Relaxed point defects in RhSe2Cl7 (P21/c)

Each is one defect in a periodic cell, named by the atoms that it adds and removes. Nearby atoms may have rearranged, and its site needn't be the most stable one. Unless it was free, the lattice is the bulk crystal's, which may come from another functional.

K in place of one Rh atom (Cl56KRh7Se16, charge -2), loosely relaxed in r2SCAN+rVV10:
80
Lattice="-9.5556 0 -7.952 0 -12.8937 0 -5.1947 0 12.6466" pbc="T T T"
Cl -8.703 -1.214 -7.173
K -9.703 -11.212 -6.478
Cl -10.426 -3.837 -5.039
Cl -6.013 -12.182 -4.944
Cl -10.442 -0.554 -4.322
Se -10.783 -5.603 -3.834
Cl -7.494 -9.408 -3.721
Cl -7.123 -4.969 -3.434
Cl -4.045 -10.051 -3.181
Rh -4.054 -7.732 -3.092
Cl -3.796 -5.356 -3.001
Cl -9.965 -8.144 -2.214
Se -6.13 -7.65 -1.885
Cl -8.894 -2.767 -1.918
Cl -6.711 0 -1.775
Se -2.34 -8.472 -1.634
Cl -1.366 -6.631 -1.015
Cl -5.672 -3.034 -1.01
Cl -10.585 -0.137 -0.776
Cl -12.019 -10.241 -0.719
Cl -6.334 -9.401 -0.619
Rh -11.67 -7.952 -0.599
Cl -11.255 -5.594 -0.585
Cl -5.516 -6.321 -0.178
Se -9.734 -1.994 -0.075
Se -6.035 -1.13 -0.057
Cl -3.098 -9.064 0.327
Cl -2.616 -1.654 0.573
Se -9.837 -8.717 0.668
Cl -8.132 -11.844 1.264
Cl -8.825 -6.916 1.321
Rh -7.966 -1.333 1.337
Cl -4.91 -11.497 1.536
Cl -7.88 -3.651 1.531
Cl -12.924 -2.84 1.519
Cl -4.121 -3.941 2.129
Se -2.629 -12.614 2.501
Cl -10.598 -9.498 2.553
Cl -1.956 -6.916 2.568
Cl -12.51 -6.475 2.562
Se -13.517 -1.009 2.56
Cl -9.834 -1.261 2.81
Cl -6.716 -9.194 3.106
Rh -6.664 -11.511 3.216
Cl -6.458 -0.995 3.203
Cl -2.402 -10.615 3.594
Cl -6.037 -6.169 3.595
Se -4.892 -4.402 4.097
Se -8.696 -11.636 4.45
Cl -11.424 -3.543 4.468
Cl -11.913 -11.358 4.56
Cl -9.354 -6.334 4.645
Se -5.106 -10.944 4.913
Cl -8.131 -3.362 5.256
Cl -13.735 -8.645 5.436
Cl -4.322 -12.868 5.517
Rh -3.168 -5.182 5.495
Cl -2.842 -2.876 5.549
Cl -8.934 -9.807 5.577
Cl -3.672 -7.513 5.561
Cl -13.129 -6.031 5.842
Cl -8.258 -0.101 6.065
Se -8.578 -5.189 6.335
Se -12.232 -4.126 6.39
Cl -6.071 -10.431 6.792
Se -12.112 -10.332 6.764
Cl -5.007 -4.929 6.971
Cl -10.576 -7.263 7.605
Rh -10.435 -4.891 7.746
Cl -10.3 -2.584 7.941
Cl -7.285 -7.711 8.196
Cl -6.673 -2.689 8.351
Cl -4.519 -12.807 8.717
Se -3.902 -7.551 8.891
Cl -8.588 -0.238 9.474
Cl -4.371 -9.407 9.884
Se -7.642 -2.048 10.182
Cl -6.267 -11.97 11.46
Rh -5.946 -1.413 11.686
Cl -5.729 -3.736 11.764

K in place of one Rh atom (Cl56KRh7Se16), relaxed in r2SCAN+rVV10:
80
Lattice="-9.5556 0 -7.952 0 -12.8937 0 -5.1947 0 12.6466" pbc="T T T"
Cl -8.544 -1.235 -7.037
Cl -8.292 -5.931 -6.85
Se -10.013 -12.274 -5.828
Cl -8.819 -8.795 -5.375
Se -7.65 -10.936 -5.125
Cl -10.424 -3.666 -5.075
Cl -6.465 -12.837 -4.815
Se -10.878 -5.501 -4.053
Cl -9.991 -0.562 -4.045
Cl -7.229 -4.97 -3.471
Cl -4.691 -10.093 -3.386
Rh -4.32 -7.813 -3.159
Cl -3.894 -5.466 -3.079
Cl -8.328 -10.907 -2.977
Cl -9.675 -7.946 -2.143
Se -2.578 -8.628 -1.823
Cl -8.865 -2.828 -1.824
Se -6.219 -7.521 -1.734
Cl -6.573 -12.88 -1.43
Cl -5.643 -3.06 -0.978
Cl -11.733 -10.179 -0.927
Rh -11.587 -7.863 -0.776
Cl -11.255 -5.504 -0.732
Cl -6.502 -9.334 -0.602
Cl -10.667 -0.319 -0.618
Cl -5.435 -6.307 -0.123
Se -9.715 -2.149 0.049
Cl -3.254 -9.217 0.148
Se -5.961 -1.255 0.189
Se -9.844 -8.607 0.636
Cl -2.404 -1.326 0.616
Cl -8.868 -6.78 1.267
Cl -13.015 -2.808 1.33
Cl -8.277 -11.971 1.37
Rh -7.98 -1.447 1.474
Cl -4.944 -11.579 1.71
Cl -7.796 -3.758 1.673
Cl -4.162 -3.732 2.085
Cl -12.913 -6.406 2.208
Cl -2.194 -6.614 2.252
Se -13.424 -0.982 2.416
Cl -10.681 -9.244 2.575
Cl -1.785 -10.712 2.89
Cl -9.889 -1.435 2.898
Cl -6.95 -9.254 2.966
Rh -6.786 -11.562 3.214
Cl -5.938 -6.224 3.399
Cl -6.547 -1.036 3.369
Se -4.958 -4.387 3.987
K -13.817 -8.762 4.341
Cl -11.482 -3.714 4.383
Se -4.963 -10.893 4.539
Se -8.734 -11.692 4.602
Cl -9.345 -6.5 4.647
Cl -12.124 -11.017 5.1
Cl -4.002 -12.726 5.163
Cl -3.477 -7.483 5.286
Cl -8.196 -3.49 5.304
Rh -3.181 -5.113 5.352
Cl -2.924 -2.815 5.505
Cl -8.898 -9.839 5.676
Se -8.629 -5.339 6.332
Se -12.273 -4.187 6.335
Cl -8.137 -0.059 6.255
Cl -5.716 -10.228 6.464
Cl -4.99 -5.021 6.909
Cl -10.918 -7.376 7.601
Rh -10.554 -5.036 7.697
Cl -10.335 -2.735 7.846
Cl -7.599 -7.96 8.051
Se -4.016 -7.57 8.425
Cl -6.793 -2.47 8.406
Cl -4.566 -12.705 8.682
Cl -4.443 -9.498 9.405
Cl -8.437 -12.815 9.735
Se -7.569 -1.811 10.331
Cl -6.665 -6.819 11.41
Cl -5.752 -3.62 11.699
Rh -5.75 -1.282 11.752
Cl -5.848 -11.778 11.85

K in place of one Rh atom (Cl56KRh7Se16, charge -1, atomic moments summing to 0.7 μB), relaxed in r2SCAN+rVV10:
80
Lattice="-9.5556 0 -7.952 0 -12.8937 0 -5.1947 0 12.6466" pbc="T T T"
Cl -8.849 -1.29 -6.801
Cl -9.163 -8.959 -6.703
Cl -8.327 -6.073 -6.546
Se -7.54 -10.795 -5.938
Se -10.33 -12.197 -5.596
Cl -10.483 -3.517 -4.995
Se -11.003 -5.4 -4.083
Cl -7.786 -10.163 -3.759
Cl -9.783 -0.201 -3.694
Cl -4.166 -10.178 -3.278
Cl -7.231 -5.05 -3.333
Rh -4.098 -7.873 -3.126
Cl -3.846 -5.495 -3.003
Cl -3.538 -0.283 -2.757
Cl -9.788 -8.018 -2.377
Se -6.047 -7.711 -1.764
Se -2.345 -8.643 -1.738
Cl -9.085 -2.822 -1.747
Cl -6.945 -0.004 -1.591
Cl -11.858 -10.193 -1.009
Cl -5.831 -3.036 -0.986
Rh -11.633 -7.878 -0.895
Cl -11.246 -5.533 -0.866
Cl -1.041 -11.984 -0.603
Cl -6.314 -9.531 -0.629
Cl -10.869 -0.349 -0.42
Cl -5.405 -6.429 -0.128
Se -6.165 -1.174 0.057
Cl -3.109 -9.173 0.203
Se -9.863 -2.172 0.168
Se -9.742 -8.66 0.269
Cl -2.723 -1.66 0.498
Cl -8.735 -6.872 0.981
Cl -8.322 -11.995 1.437
Cl -13.094 -2.741 1.451
Rh -8.06 -1.458 1.504
Cl -7.881 -3.774 1.686
Cl -5.007 -11.58 1.758
Cl -12.699 -6.203 2.108
Cl -10.393 -9.504 2.207
Cl -2.271 -6.445 2.166
Cl -4.267 -3.595 2.178
Se -13.506 -0.979 2.694
Cl -9.903 -1.483 3.016
Cl -6.946 -9.258 3.111
Cl -1.899 -10.505 3.207
Rh -6.823 -11.575 3.287
Cl -5.943 -6.253 3.251
Cl -6.571 -1.052 3.362
Se -5.102 -4.406 3.994
Cl -12.233 -11.312 4.216
Cl -11.659 -3.845 4.506
K -11.839 -8.262 4.566
Se -8.744 -11.818 4.705
Se -5.024 -10.898 4.663
Cl -9.154 -6.461 4.73
Cl -3.601 -7.472 5.242
Rh -3.305 -5.102 5.34
Cl -4.161 -12.746 5.367
Cl -8.368 -3.375 5.383
Cl -3.084 -2.81 5.558
Cl -9.108 -9.905 5.679
Cl -7.959 -0.013 6.398
Cl -5.839 -10.145 6.536
Se -8.631 -5.215 6.472
Se -12.374 -4.244 6.521
Cl -5.048 -5.083 6.955
Cl -11.344 -12.49 7.29
Cl -10.825 -7.425 7.67
Rh -10.568 -5.053 7.82
Cl -7.447 -7.833 8.028
Cl -10.425 -2.748 8.015
Cl -6.777 -2.5 8.415
Se -3.93 -7.556 8.521
Cl -4.61 -12.584 9.025
Cl -4.144 -9.317 9.787
Se -7.623 -2.074 10.407
Cl -6.491 -6.811 11.446
Cl -5.715 -3.769 11.8
Rh -5.895 -1.416 11.884
